Relaxed structures from a DFT study of an O vacancy near the interface of HfO2/SiO2 on Si0.75Ge0.25(001) strained to Si

They can include metastable forms and reference structures, such as a clean host or a free molecule. Learned potentials proposed many of the starting structures, and made any amorphous part.

A periodic cell (Ge22H4Hf33O129Si100, charge -2), relaxed in r2SCAN:
288
Lattice="10.8885 0 0 0 10.8885 0 1.0626 -0.3853 38.1647" pbc="T T T"
O 2.832 2.777 0.074
O 8.301 8.14 0.119
Si 4.04 3.871 0.241
Si 9.466 9.275 0.22
Si 1.59 1.756 0.347
Si 1.99 7.069 0.317
Si 4.06 9.397 0.304
Si 7.197 6.988 0.421
Si 7.493 1.808 0.515
Si 9.129 3.571 0.512
Si 0.232 8.143 1.517
Ge 2.817 0.065 1.562
Si 5.663 2.782 1.623
Ge 5.58 8.187 1.647
Si 8.507 0.058 1.652
Si 3.062 5.517 1.655
Ge 0.06 2.759 1.781
Ge 8.29 5.396 1.752
Si 4.284 1.383 2.957
Ge 1.549 4.22 3.018
Si 9.797 6.794 2.98
Si 1.509 9.527 2.989
Ge 7.012 9.621 2.993
Si 4.328 6.814 3.13
Si 9.759 1.297 3.193
Si 6.899 4.099 3.154
Si 5.598 0.052 4.387
Ge 2.923 2.739 4.374
Si 8.336 2.717 4.432
Si 0.188 5.516 4.449
Si 2.902 8.206 4.38
Ge 8.391 8.157 4.366
Si 0.25 -0.039 4.481
Si 5.639 5.487 4.527
Si 1.576 1.372 5.822
Si 6.964 1.377 5.764
Si 4.25 4.115 5.795
Si 9.72 4.102 5.793
Si 7.027 6.834 5.85
Si 1.553 6.864 5.768
Si 9.731 9.524 5.784
Si 4.268 9.561 5.783
Ge 8.343 0.007 7.134
Ge 5.598 2.726 7.148
Si 2.954 0.054 7.176
Si 11.08 2.736 7.164
Ge 2.892 5.487 7.161
Si 8.402 5.481 7.182
Si 5.635 8.201 7.175
Ge 11.054 8.157 7.178
Si 9.72 1.367 8.527
Si 4.282 1.383 8.595
Si 1.53 4.113 8.553
Ge 6.984 4.128 8.551
Si 4.293 6.821 8.552
Si 9.716 6.806 8.612
Si 6.992 9.549 8.568
Ge 1.554 9.577 8.556
Si 5.677 0.048 9.934
Si 11.011 0.009 9.915
Ge 8.338 2.681 9.948
Si 2.939 2.804 9.905
Si 5.609 5.478 9.939
Si 8.343 8.188 9.938
Si 11.097 5.462 9.952
Ge 2.933 8.168 9.96
Si 1.537 1.402 11.128
Si 9.7 4.105 11.252
Si 6.961 6.833 11.281
Si 4.347 9.573 11.267
Si 6.985 1.34 11.427
Si 4.299 4.128 11.37
Si 1.548 6.808 11.371
Si 9.665 9.552 11.356
Ge 2.937 0.104 12.489
Ge 11.044 2.67 12.527
Ge 8.324 5.456 12.636
Si 2.993 5.548 12.738
Ge 5.642 8.199 12.719
Si 11.039 8.177 12.704
Si 8.306 -0.047 12.816
Si 5.654 2.757 12.784
Ge 1.545 4.088 13.88
Si 1.614 9.602 13.866
Si 9.745 1.331 14.036
Si 4.266 1.326 14.056
Si 9.645 6.824 14.08
Si 7.001 4.16 14.174
Si 4.275 6.927 14.232
Ge 6.984 9.462 14.367
Si 2.624 2.501 15.199
Si 10.885 5.223 15.214
Si 0.517 0.211 15.262
Si 8.709 2.975 15.306
Si 6.086 5.975 15.439
Si 3.206 8.777 15.356
Si 5.009 10.417 15.39
Si 7.982 7.574 15.592
O 1.541 1.398 15.747
O 9.827 4.085 15.818
H 0.757 5.858 16.314
O 3.11 3.288 16.542
O 8.186 2.181 16.647
O 11.104 10.293 16.669
H 5.265 -0.03 16.793
O 2.377 8.662 16.82
O 5.427 5.639 16.927
O 8.61 7.786 17.144
Si 1.162 9.389 17.641
Si 7.903 2.696 18.15
Si 2.668 3.388 18.089
O 6.551 3.584 18.055
O 1.14 3.978 18.239
Si 5.428 4.728 18.249
O 10.058 5.854 18.2
Si 9.666 7.42 18.33
O 11.035 8.289 18.276
O 9.295 3.396 18.66
O 3.915 4.275 18.68
O 2.745 1.921 18.761
Si 10.557 4.438 18.818
O 1.848 10.29 18.815
O 7.454 1.487 19.109
O 6 5.586 19.499
Si 2.068 0.772 19.668
O 8.953 7.672 19.803
O 0.594 1.346 20.07
O 6.705 10.042 20.13
Si 7.562 0.525 20.391
O 10.765 4.671 20.398
O 9.166 0.255 20.553
O 2.928 0.542 21.017
Si 6.412 5.157 21.001
Si 10.407 1.034 21.209
O 7.852 4.491 21.261
Si 9.198 7.951 21.384
Hf 6.023 8.769 21.459
O 5.298 4.123 21.607
O 6.402 6.624 21.717
O 10.382 8.911 21.714
O 7.121 1.175 21.795
O 3.27 5.721 21.84
Hf 9.74 4.442 22.001
O 4.167 8.194 22.026
O 10.032 2.395 22.081
O 7.873 8.545 22.225
O 2.86 3.113 22.323
O 9.335 6.552 22.256
O 1.569 7.667 22.298
Si 3.904 4.328 22.368
O 11.038 0.248 22.483
Si 3.033 7.157 22.529
O 5.438 10.226 22.719
Hf 3.157 1.01 22.942
O 11.303 4.794 23.318
Hf 0.702 9.204 23.263
O 2.591 9.926 23.425
Hf 7.591 6.616 23.52
Hf 6.612 0.817 23.684
O 4.94 1.922 23.7
O 1.584 1.785 23.887
O 3.856 4.551 24.029
O 6.472 4.983 23.994
Hf 10.437 1.509 24.119
O 8.864 4.847 24.133
O 8.417 1.964 24.171
O 3.357 7.179 24.203
O 5.888 7.592 24.221
Hf 1.851 3.791 24.345
Hf 4.446 9.18 24.285
O 11.475 7.805 24.806
Hf 10.438 6.012 24.903
O 10.644 10.57 24.891
O 8.745 7.446 24.96
O 6.214 10.125 25.055
O 3.714 0.314 25.19
Hf 7.496 3.578 25.18
Hf 5.042 5.904 25.157
O 10.997 3.046 25.42
O 1.385 5.459 25.634
O 6.577 1.655 25.696
Hf 4.52 2.181 25.823
O 2.696 2.998 26.087
O 5.585 3.999 26.118
Hf 2.155 7.301 26.176
O 3.714 8.747 26.186
O 6.704 6.261 26.486
O 3.759 6.011 26.679
O 8.59 9.767 26.688
O 9.803 5.986 26.78
Hf 6.774 -0.254 26.921
Hf 10.511 10.399 26.947
O 1.45 0.758 27.019
Hf 8.296 7.59 26.95
O 1.274 9.101 27.027
Hf 3.03 10.464 27.048
O 7.997 3.745 27.069
O 9.923 1.437 27.195
Hf 0.936 2.696 27.322
O 4.714 0.888 27.498
O 6.514 8.784 27.726
Hf 6.507 4.906 28.053
O 1.937 6.889 28.235
O 9.97 7.944 28.182
O 7.269 1.122 28.353
O 10.384 3.899 28.368
Hf 8.87 2.478 28.532
O 2.226 3.786 28.493
O 4.883 3.71 28.666
Hf 3.386 5.456 28.664
O 8.024 6.16 28.714
Hf 9.956 5.843 28.906
O 5.223 6.393 29.012
O 2.76 9.709 29.025
O 10.617 10.324 29.038
Hf 0.833 8.501 29.136
Hf 5.583 1.878 29.329
O 0.918 1.856 29.517
Hf 5.765 8.322 29.547
O 7.292 3.457 29.557
O 5.403 10.473 29.807
O 3.72 1.496 30.042
O 11.059 6.93 30.278
O 9.27 1.868 30.434
Hf 2.353 2.961 30.362
O 7.379 8.199 30.535
O 2.888 5.113 30.551
Hf 10.892 0.479 30.744
Hf 3.6 10.353 30.671
O 9.531 4.649 30.903
O 4.399 8.464 31.053
O 0.913 9.35 31.052
O 5.843 2.495 31.391
Hf 7.916 3.229 31.545
O 1.945 0.845 31.759
O 1.048 3.672 31.821
Si 10.568 4.486 32.122
Si 7.705 8.395 32.103
O 3.498 3.371 32.23
O 7.066 4.919 32.229
Hf 11.158 7.858 32.304
O 9.874 0.086 32.441
O 2.383 7.202 32.425
O 9.164 7.831 32.368
O 7.457 9.941 32.481
Hf 2.503 5.171 32.624
Si 4.831 2.592 32.67
O 7.797 1.696 32.787
O 11.226 5.799 32.783
O 6.494 7.58 32.918
O 3.206 9.828 32.862
O 4.258 1.107 33.039
Si 8.401 0.239 33.087
Si 2.745 0.467 33.148
O 4.718 5.934 33.098
Hf 4.045 7.941 33.12
O 9.748 3.574 33.224
Si 6.368 5.925 33.248
O 5.434 3.31 34.006
O 11.182 8.715 34.094
O 1.918 0.774 34.464
O 2.437 5.183 34.586
O 8.255 0.058 34.71
O 7.178 5.824 34.66
Si 9.969 3.424 34.888
O 3.409 7.595 34.977
O 11.498 2.874 35.215
O 8.774 2.496 35.419
O 9.627 4.905 35.423
O 9.247 7.458 35.395
O 3.477 2.535 35.476
Si 5.104 2.791 35.539
Si 10.745 8.13 35.529
Si 1.947 1.951 35.594
Si 8.477 6.05 35.627
Si 2.432 6.434 35.611
Si 7.794 1.229 35.728
O 6.181 1.555 35.664
O 11.808 6.961 35.87
O 5.437 3.784 36.788
O 10.808 9.198 36.778
O 1.854 1.259 37.051
O 2.833 5.867 37.079
O 7.86 5.977 37.123
O 8.111 0.766 37.229
H 5.772 9.583 37.257
H 10.682 3.617 37.352
O 4.005 7.918 37.979

A periodic cell (Ge22H4Hf33O129Si100, charge -1, net moment 1 μB), relaxed in r2SCAN:
288
Lattice="10.8885 0 0 0 10.8885 0 1.0626 -0.3853 38.1647" pbc="T T T"
O 2.832 2.775 0.073
O 8.3 8.141 0.118
Si 4.04 3.869 0.238
Si 9.466 9.275 0.216
Si 1.588 1.756 0.343
Si 1.988 7.065 0.313
Si 4.056 9.396 0.295
Si 7.196 6.987 0.415
Si 7.492 1.807 0.508
Si 9.13 3.574 0.503
Si 0.231 8.144 1.515
Ge 2.816 0.064 1.556
Si 8.505 0.056 1.65
Si 5.664 2.78 1.622
Ge 5.577 8.188 1.64
Ge 8.291 5.396 1.746
Si 3.061 5.514 1.653
Ge 0.058 2.761 1.775
Si 4.282 1.383 2.953
Ge 1.546 4.219 3.013
Si 9.794 6.795 2.977
Si 1.507 9.529 2.985
Ge 7.008 9.62 2.986
Si 6.901 4.1 3.149
Si 4.326 6.815 3.124
Si 9.757 1.3 3.188
Si 5.598 0.05 4.385
Ge 2.92 2.74 4.371
Si 8.335 2.72 4.434
Si 0.187 5.516 4.447
Si 2.9 8.208 4.379
Ge 8.387 8.161 4.363
Si 0.247 -0.037 4.48
Si 5.639 5.486 4.525
Si 1.574 1.374 5.82
Si 6.962 1.377 5.763
Si 4.247 4.116 5.792
Si 9.719 4.104 5.792
Si 7.026 6.837 5.847
Si 1.551 6.864 5.766
Si 9.727 9.527 5.781
Si 4.268 9.56 5.782
Ge 8.341 0.009 7.136
Ge 5.596 2.727 7.148
Si 2.952 0.054 7.178
Si 11.08 2.74 7.168
Ge 2.89 5.489 7.162
Si 8.399 5.481 7.184
Si 5.635 8.204 7.178
Ge 11.052 8.158 7.176
Si 9.717 1.371 8.529
Si 4.279 1.386 8.595
Si 1.53 4.116 8.555
Ge 6.981 4.127 8.551
Si 4.29 6.824 8.553
Si 9.714 6.81 8.611
Ge 1.549 9.578 8.554
Si 6.991 9.552 8.57
Si 11.011 0.011 9.918
Si 5.676 0.052 9.937
Si 2.937 2.807 9.908
Si 5.608 5.478 9.942
Si 8.341 8.192 9.942
Ge 8.335 2.686 9.951
Si 11.096 5.465 9.954
Ge 2.929 8.172 9.962
Si 1.535 1.406 11.131
Si 9.696 4.111 11.253
Si 6.96 6.836 11.282
Si 4.343 9.577 11.267
Si 6.982 1.347 11.43
Si 4.296 4.129 11.373
Si 1.545 6.813 11.373
Si 9.664 9.553 11.36
Ge 2.936 0.108 12.494
Ge 11.041 2.676 12.53
Ge 8.323 5.462 12.641
Si 2.989 5.551 12.741
Ge 5.639 8.203 12.718
Si 11.038 8.181 12.71
Si 8.304 -0.042 12.821
Si 5.652 2.763 12.791
Ge 1.54 4.092 13.884
Si 1.613 9.607 13.869
Si 9.742 1.338 14.039
Si 4.265 1.331 14.061
Si 9.645 6.831 14.086
Si 6.999 4.164 14.178
Si 4.273 6.931 14.23
Ge 6.979 9.466 14.365
Si 2.622 2.505 15.204
Si 10.883 5.229 15.223
Si 0.515 0.216 15.264
Si 8.707 2.981 15.312
Si 6.081 5.981 15.443
Si 3.204 8.777 15.36
Si 5.009 10.42 15.396
Si 7.978 7.584 15.597
O 1.542 1.4 15.753
O 9.823 4.093 15.825
H 0.757 5.863 16.322
O 3.109 3.297 16.543
O 8.184 2.186 16.652
O 11.097 10.293 16.666
H 5.265 -0.027 16.8
O 2.371 8.66 16.819
O 5.422 5.646 16.93
O 8.601 7.794 17.15
Si 1.155 9.389 17.638
Si 2.665 3.398 18.089
O 6.551 3.594 18.06
Si 7.902 2.705 18.153
O 1.137 3.987 18.237
O 10.048 5.861 18.204
Si 5.425 4.735 18.251
Si 9.66 7.427 18.334
O 11.029 8.294 18.28
O 9.294 3.401 18.666
O 3.913 4.282 18.684
O 2.739 1.93 18.759
Si 10.556 4.445 18.817
O 1.844 10.293 18.807
O 7.454 1.497 19.115
O 5.997 5.597 19.5
Si 2.058 0.777 19.654
O 8.948 7.683 19.809
O 0.583 1.349 20.061
O 6.698 10.055 20.142
Si 7.553 0.54 20.399
O 10.768 4.678 20.398
O 9.154 0.264 20.58
O 2.918 0.543 21.006
Si 6.41 5.166 20.999
Si 10.407 1.041 21.211
O 7.851 4.503 21.264
Si 9.194 7.961 21.389
Hf 6.022 8.776 21.463
O 5.298 4.129 21.606
O 6.399 6.633 21.718
O 10.373 8.923 21.727
O 7.098 1.194 21.799
O 3.268 5.732 21.829
Hf 9.741 4.451 21.995
O 4.17 8.204 22.049
O 10.036 2.402 22.087
O 7.867 8.553 22.233
O 2.859 3.119 22.316
O 9.334 6.56 22.26
O 1.569 7.677 22.297
Si 3.9 4.337 22.356
O 11.057 0.26 22.48
Si 3.03 7.162 22.531
O 5.418 10.244 22.726
Hf 3.146 1.009 22.917
O 11.306 4.802 23.318
Hf 0.702 9.21 23.266
O 2.594 9.934 23.434
Hf 7.591 6.616 23.519
Hf 6.593 0.827 23.684
O 4.907 1.921 23.722
O 1.6 1.791 23.888
O 3.849 4.565 24.016
O 6.477 4.981 23.992
Hf 10.443 1.515 24.116
O 8.869 4.847 24.133
O 8.418 1.956 24.175
O 3.354 7.18 24.206
O 5.888 7.591 24.23
Hf 1.852 3.802 24.339
Hf 4.449 9.174 24.283
O 11.478 7.807 24.809
Hf 10.438 6.016 24.903
O 10.644 10.574 24.887
O 8.745 7.442 24.964
O 6.225 10.128 25.048
O 3.719 0.307 25.215
Hf 7.508 3.581 25.18
Hf 5.044 5.897 25.154
O 11.006 3.045 25.418
O 1.386 5.457 25.637
O 6.579 1.651 25.697
Hf 4.537 2.171 25.856
O 2.716 2.99 26.068
O 5.589 3.986 26.104
Hf 2.162 7.297 26.172
O 3.719 8.749 26.187
O 6.708 6.249 26.489
O 3.764 6.004 26.674
O 8.604 9.755 26.687
O 9.801 5.979 26.779
Hf 6.813 -0.261 26.914
Hf 10.525 10.4 26.946
O 1.458 0.754 27.01
Hf 8.302 7.572 26.954
O 1.282 9.098 27.028
O 7.999 3.737 27.072
Hf 3.026 10.454 27.06
O 9.927 1.432 27.193
Hf 0.943 2.693 27.321
O 4.697 0.878 27.508
O 6.498 8.798 27.719
Hf 6.513 4.897 28.059
O 1.948 6.887 28.233
O 9.973 7.931 28.188
O 7.267 1.116 28.349
O 10.392 3.892 28.364
Hf 8.879 2.473 28.539
O 2.24 3.775 28.483
O 4.901 3.671 28.64
Hf 3.385 5.452 28.661
O 8.027 6.152 28.716
Hf 9.96 5.834 28.916
O 5.227 6.379 29.011
O 2.772 9.703 29.028
O 10.624 10.317 29.032
Hf 0.836 8.493 29.14
Hf 5.595 1.866 29.358
O 0.924 1.849 29.508
O 7.301 3.449 29.564
Hf 5.763 8.317 29.55
O 5.409 10.473 29.82
O 3.726 1.492 30.051
O 11.072 6.918 30.276
O 9.278 1.86 30.434
Hf 2.355 2.954 30.363
O 2.897 5.099 30.544
O 7.38 8.194 30.527
Hf 10.899 0.471 30.745
Hf 3.605 10.349 30.681
O 9.538 4.647 30.896
O 0.916 9.343 31.049
O 4.401 8.458 31.05
O 5.848 2.488 31.397
Hf 7.926 3.225 31.556
O 1.945 0.839 31.759
O 1.051 3.667 31.817
Si 10.572 4.484 32.118
Si 7.708 8.386 32.098
O 3.5 3.364 32.229
O 7.067 4.912 32.226
Hf 11.162 7.852 32.308
O 9.878 0.076 32.437
O 2.388 7.195 32.422
O 9.168 7.82 32.357
O 7.462 9.932 32.476
Hf 2.51 5.166 32.626
Si 4.831 2.584 32.674
O 7.802 1.685 32.783
O 11.231 5.795 32.783
O 6.495 7.572 32.91
O 3.205 9.821 32.86
O 4.258 1.098 33.036
Si 8.406 0.228 33.086
O 4.718 5.927 33.096
Hf 4.048 7.935 33.125
Si 2.744 0.46 33.151
O 9.745 3.571 33.214
Si 6.368 5.919 33.245
O 5.436 3.305 34.006
O 11.183 8.711 34.092
O 1.916 0.768 34.464
O 2.436 5.177 34.584
O 8.257 0.05 34.708
O 7.178 5.82 34.657
Si 9.967 3.42 34.881
O 3.409 7.588 34.976
O 11.497 2.871 35.206
O 8.772 2.492 35.41
O 9.627 4.901 35.414
O 9.247 7.455 35.391
O 3.478 2.529 35.472
Si 5.105 2.785 35.539
Si 10.745 8.126 35.528
Si 1.946 1.949 35.591
Si 8.478 6.047 35.622
Si 2.43 6.428 35.611
Si 7.794 1.223 35.723
O 6.181 1.548 35.661
O 11.808 6.957 35.869
O 5.438 3.779 36.786
O 10.808 9.197 36.775
O 1.85 1.261 37.049
O 2.832 5.86 37.078
O 7.862 5.973 37.118
O 8.114 0.764 37.224
H 5.767 9.582 37.248
H 10.681 3.618 37.342
O 4.002 7.915 37.975

A periodic cell (Ge22H4Hf33O129Si100, charge +2), relaxed in r2SCAN:
288
Lattice="10.8885 0 0 0 10.8885 0 1.0626 -0.3853 38.1647" pbc="T T T"
O 2.838 2.78 0.131
Si 4.046 3.875 0.199
O 8.311 8.149 0.175
Si 9.476 9.282 0.174
Si 1.585 1.763 0.308
Si 1.997 7.059 0.261
Si 4.071 9.405 0.254
Si 7.207 6.984 0.377
Si 7.501 1.81 0.455
Si 9.146 3.584 0.457
Ge 2.826 0.066 1.546
Si 0.248 8.15 1.494
Si 8.512 0.066 1.632
Si 5.682 2.788 1.605
Si 3.065 5.518 1.639
Ge 5.586 8.194 1.628
Ge 8.306 5.389 1.735
Ge 0.054 2.768 1.772
Si 4.293 1.389 2.918
Si 9.807 6.8 2.936
Ge 1.552 4.223 2.979
Si 1.513 9.534 2.963
Ge 7.015 9.627 2.95
Si 6.912 4.102 3.131
Si 4.328 6.823 3.099
Si 9.755 1.307 3.173
Si 5.606 0.053 4.382
Ge 2.927 2.745 4.369
Si 8.337 2.728 4.439
Si 0.185 5.512 4.443
Si 2.904 8.215 4.375
Ge 8.396 8.166 4.355
Si 0.252 -0.032 4.471
Si 5.645 5.489 4.513
Si 1.557 6.861 5.744
Si 1.577 1.379 5.805
Si 6.967 1.377 5.75
Si 4.255 4.121 5.775
Si 9.723 4.105 5.786
Si 7.031 6.842 5.827
Si 9.733 9.53 5.763
Si 4.274 9.562 5.769
Ge 8.344 0.006 7.149
Si 2.954 0.053 7.183
Si 0.201 2.745 7.178
Ge 5.603 2.73 7.159
Ge 2.894 5.487 7.172
Si 8.399 5.482 7.191
Si 5.644 8.21 7.182
Ge 11.056 8.159 7.18
Si 9.721 1.374 8.525
Ge 6.986 4.127 8.549
Si 4.298 6.83 8.547
Ge 1.55 9.577 8.544
Si 4.28 1.388 8.592
Si 1.538 4.117 8.56
Si 9.715 6.814 8.607
Si 6.994 9.55 8.573
Si 11.013 0.006 9.939
Si 2.941 2.807 9.928
Si 5.678 0.055 9.954
Ge 8.34 2.689 9.977
Si 5.611 5.475 9.966
Si 11.099 5.468 9.968
Ge 2.929 8.178 9.98
Si 8.345 8.194 9.959
Si 1.539 1.403 11.138
Si 9.697 4.119 11.261
Si 6.964 6.838 11.291
Si 4.348 9.574 11.27
Si 6.979 1.352 11.445
Si 4.298 4.126 11.389
Si 1.544 6.817 11.381
Si 9.667 9.547 11.375
Ge 2.935 0.106 12.534
Ge 11.046 2.676 12.564
Ge 8.324 5.459 12.684
Ge 5.643 8.209 12.744
Si 11.04 8.178 12.738
Si 8.301 -0.046 12.847
Si 5.655 2.767 12.824
Si 2.988 5.551 12.762
Ge 1.537 4.102 13.902
Si 1.615 9.597 13.887
Si 4.269 1.333 14.088
Si 9.741 1.334 14.051
Si 9.648 6.834 14.114
Si 6.995 4.162 14.212
Si 4.271 6.936 14.239
Ge 6.976 9.469 14.387
Si 2.617 2.517 15.242
Si 0.51 0.204 15.299
Si 10.891 5.232 15.271
Si 8.708 2.966 15.358
Si 3.202 8.776 15.404
Si 5.018 10.428 15.441
Si 6.063 5.984 15.489
Si 7.981 7.593 15.643
O 1.538 1.396 15.736
O 9.824 4.089 15.815
H 0.782 5.866 16.352
O 3.091 3.318 16.556
O 8.194 2.155 16.669
O 11.097 10.272 16.673
H 5.288 -0.015 16.837
O 2.363 8.654 16.83
O 5.377 5.664 16.941
O 8.605 7.803 17.159
Si 1.15 9.38 17.681
O 6.549 3.612 17.965
Si 2.649 3.401 18.123
Si 7.882 2.708 18.175
O 1.121 3.992 18.23
O 10.037 5.852 18.17
Si 5.42 4.731 18.269
O 11.026 8.276 18.282
Si 9.655 7.413 18.369
O 9.281 3.407 18.648
O 2.727 1.919 18.741
O 3.909 4.277 18.691
Si 10.541 4.449 18.839
O 1.849 10.298 18.809
O 7.39 1.526 19.131
O 6.023 5.58 19.491
Si 2.056 0.781 19.679
O 8.932 7.671 19.811
O 0.579 1.351 20.053
O 6.684 10.058 20.132
Si 7.534 0.542 20.406
O 10.757 4.703 20.399
O 9.144 0.291 20.526
O 2.926 0.543 21.007
Si 6.417 5.172 21.012
Si 10.39 1.048 21.202
O 7.855 4.499 21.252
Si 9.189 7.97 21.398
Hf 6.013 8.793 21.481
O 5.297 4.137 21.594
O 6.408 6.647 21.704
O 10.382 8.929 21.682
O 7.101 1.186 21.81
O 3.264 5.733 21.813
Hf 9.732 4.456 22.017
O 4.163 8.205 22.022
O 10.027 2.412 22.07
O 7.869 8.574 22.235
O 2.865 3.116 22.305
Si 3.898 4.342 22.35
O 9.328 6.57 22.259
O 1.563 7.679 22.28
O 11.025 0.26 22.469
Si 3.025 7.164 22.515
O 5.389 10.267 22.729
Hf 3.154 1.012 22.931
O 11.309 4.811 23.309
Hf 0.695 9.21 23.25
O 2.582 9.936 23.425
Hf 7.588 6.633 23.525
Hf 6.585 0.831 23.698
O 4.906 1.936 23.734
O 1.593 1.791 23.872
O 3.843 4.575 24.005
O 6.478 4.993 23.978
Hf 10.437 1.514 24.111
O 8.87 4.849 24.119
O 8.412 1.963 24.169
O 3.35 7.188 24.191
O 5.881 7.605 24.212
Hf 1.85 3.805 24.33
Hf 4.436 9.178 24.283
O 11.476 7.807 24.794
Hf 10.438 6.018 24.9
O 10.64 10.575 24.876
O 8.748 7.448 24.962
O 6.219 10.13 25.045
Hf 5.039 5.903 25.14
O 3.712 0.314 25.201
Hf 7.506 3.587 25.172
O 11.003 3.051 25.405
O 1.384 5.458 25.632
O 6.58 1.652 25.703
Hf 4.541 2.181 25.867
O 2.715 2.989 26.053
O 5.587 3.991 26.087
Hf 2.157 7.3 26.158
O 3.713 8.755 26.18
O 6.706 6.248 26.475
O 3.762 6.009 26.663
O 8.602 9.753 26.68
O 9.795 5.974 26.774
Hf 6.818 -0.268 26.911
Hf 8.297 7.57 26.95
Hf 10.521 10.403 26.932
O 1.451 0.758 27.001
O 1.274 9.098 27.016
Hf 3.016 10.458 27.049
O 7.994 3.735 27.066
O 9.921 1.435 27.179
Hf 0.934 2.697 27.304
O 4.682 0.874 27.503
O 6.497 8.79 27.711
Hf 6.506 4.896 28.046
O 1.936 6.881 28.222
O 9.968 7.923 28.184
O 7.26 1.108 28.347
O 10.386 3.887 28.362
Hf 8.872 2.47 28.525
O 2.236 3.769 28.473
O 4.898 3.649 28.612
Hf 3.373 5.452 28.64
O 8.02 6.147 28.709
Hf 9.953 5.831 28.902
O 5.218 6.368 29.003
O 2.765 9.695 29.01
O 10.618 10.315 29.022
Hf 0.831 8.492 29.121
Hf 5.589 1.859 29.346
O 0.919 1.844 29.506
Hf 5.763 8.305 29.538
O 7.291 3.442 29.556
O 5.395 10.452 29.804
O 3.725 1.482 30.059
Hf 2.352 2.946 30.347
O 11.063 6.92 30.276
O 9.266 1.855 30.43
O 2.895 5.098 30.534
O 7.38 8.188 30.521
Hf 10.891 0.468 30.729
Hf 3.593 10.335 30.661
O 9.528 4.639 30.897
O 4.396 8.444 31.046
O 0.925 9.343 31.035
O 5.851 2.471 31.394
Hf 7.921 3.216 31.535
O 1.942 0.837 31.761
O 1.052 3.669 31.808
Si 10.572 4.483 32.107
Si 7.704 8.39 32.087
O 3.499 3.364 32.222
O 7.07 4.902 32.229
Hf 11.154 7.845 32.268
O 9.878 0.067 32.433
O 2.383 7.195 32.418
O 9.163 7.831 32.373
O 7.449 9.937 32.468
Hf 2.506 5.166 32.593
Si 4.827 2.58 32.658
O 7.808 1.695 32.807
O 11.224 5.793 32.779
O 6.492 7.572 32.905
O 3.215 9.82 32.862
Si 8.405 0.227 33.066
Si 2.746 0.456 33.141
O 4.254 1.111 33.073
O 4.715 5.922 33.094
Hf 4.051 7.934 33.093
O 9.758 3.565 33.217
Si 6.364 5.92 33.227
O 5.433 3.309 33.996
O 11.207 8.695 34.081
O 1.922 0.764 34.467
O 2.42 5.163 34.574
O 8.261 0.04 34.701
O 7.176 5.822 34.652
Si 9.972 3.418 34.862
O 3.416 7.586 34.978
O 11.497 2.873 35.231
O 8.792 2.49 35.44
O 9.631 4.892 35.43
O 9.258 7.452 35.415
O 3.482 2.53 35.514
Si 5.107 2.783 35.507
Si 10.762 8.114 35.498
Si 1.947 1.953 35.566
Si 8.483 6.042 35.587
Si 2.434 6.424 35.571
Si 7.799 1.222 35.687
O 6.187 1.558 35.677
O 11.824 6.965 35.914
O 5.436 3.78 36.777
O 10.803 9.201 36.759
O 1.844 1.27 37.049
O 2.85 5.845 37.057
O 7.869 5.973 37.107
O 8.105 0.749 37.209
H 5.782 9.597 37.217
H 10.742 3.669 37.333
O 4.02 7.915 37.982
